Relaxed structures: In2GeO

In In2GeO, a fraction x of the Ge atoms was replaced by Si. Every composition used one cell of 16 atoms with 4 of these sites, and the atoms and the lattice relaxed.

In2GeO (Fdd2), relaxed in r2SCAN (VASP):
{"group": "Fdd2", "cell": {"a": 7.76, "b": 7.764, "c": 11.566}, "sites": [["Ge", "8a", 0, 0, 0], ["In", "16b", 0.0274, 0.2774, 0.875], ["O", "8a", 0, 0, 0.5]]}

In2GeO (Fdd2), relaxed in PBEsol (VASP):
{"group": "Fdd2", "cell": {"a": 7.762, "b": 7.766, "c": 11.459}, "sites": [["Ge", "8a", 0, 0, 0], ["In", "16b", 0.0287, 0.2786, 0.875], ["O", "8a", 0, 0, 0.4999]]}

In8SiGe3O4 (C2), relaxed in PBEsol (VASP):
{"group": "C2", "cell": {"a": 7.746, "b": 11.445, "c": 7.742, "beta": 90.01}, "sites": [["Ge", "2b", 0, 0.9998, 0.5], ["Ge", "4c", 0.2498, 0.25, 0.2498], ["In", "4c", 0.028, 0.3761, 0.7247], ["In", "4c", 0.0287, 0.8748, 0.2208], ["In", "4c", 0.2215, 0.6253, 0.4711], ["In", "4c", 0.2243, 0.1237, 0.9721], ["O", "2a", 0, 0.0009, 0], ["O", "2b", 0, 0.4992, 0.5], ["O", "4c", 0.2494, 0.2501, 0.7511], ["Si", "2a", 0, 0.5002, 0]]}

In4SiGeO2 (C2), relaxed in r2SCAN (VASP):
{"group": "C2", "cell": {"a": 7.728, "b": 11.528, "c": 5.464, "beta": 134.97}, "sites": [["Ge", "2a", 0, 0.0001, 0], ["In", "4c", 0.1984, 0.6259, 0.446], ["In", "4c", 0.2477, 0.3741, 0.0494], ["O", "2a", 0, 0.5, 0], ["O", "2b", 0, 0.75, 0.5], ["Si", "2b", 0, 0.25, 0.5]]}

In4SiGeO2 (C2), relaxed in PBEsol (VASP):
{"group": "C2", "cell": {"a": 7.723, "b": 11.43, "c": 5.461, "beta": 134.98}, "sites": [["Ge", "2a", 0, 0, 0], ["In", "4c", 0.1962, 0.6259, 0.4439], ["In", "4c", 0.2476, 0.374, 0.0515], ["O", "2a", 0, 0.5001, 0], ["O", "2b", 0, 0.75, 0.5], ["Si", "2b", 0, 0.25, 0.5]]}

In8Si3GeO4 (C2), relaxed in PBEsol (VASP):
{"group": "C2", "cell": {"a": 7.708, "b": 11.414, "c": 7.705, "beta": 90.0}, "sites": [["Ge", "2b", 0, 0.4999, 0.5], ["In", "4c", 0.0252, 0.8751, 0.2749], ["In", "4c", 0.0258, 0.3739, 0.7785], ["In", "4c", 0.2219, 0.1263, 0.5259], ["In", "4c", 0.2247, 0.6246, 0.0251], ["O", "2a", 0, 0.5007, 0], ["O", "2b", 0, 0.9993, 0.5], ["O", "4c", 0.2495, 0.75, 0.249], ["Si", "2a", 0, 0.0001, 0], ["Si", "4c", 0.2498, 0.75, 0.7503]]}

In2SiO (Fdd2), relaxed in r2SCAN (VASP):
{"group": "Fdd2", "cell": {"a": 7.698, "b": 7.699, "c": 11.493}, "sites": [["In", "16b", 0.0243, 0.2743, 0.875], ["O", "8a", 0, 0, 0.5], ["Si", "8a", 0, 0, 0]]}

In2SiO (Fdd2), relaxed in PBEsol (VASP):
{"group": "Fdd2", "cell": {"a": 7.688, "b": 7.691, "c": 11.398}, "sites": [["In", "16b", 0.0253, 0.2753, 0.875], ["O", "8a", 0, 0, 0.5], ["Si", "8a", 0, 0, 0]]}
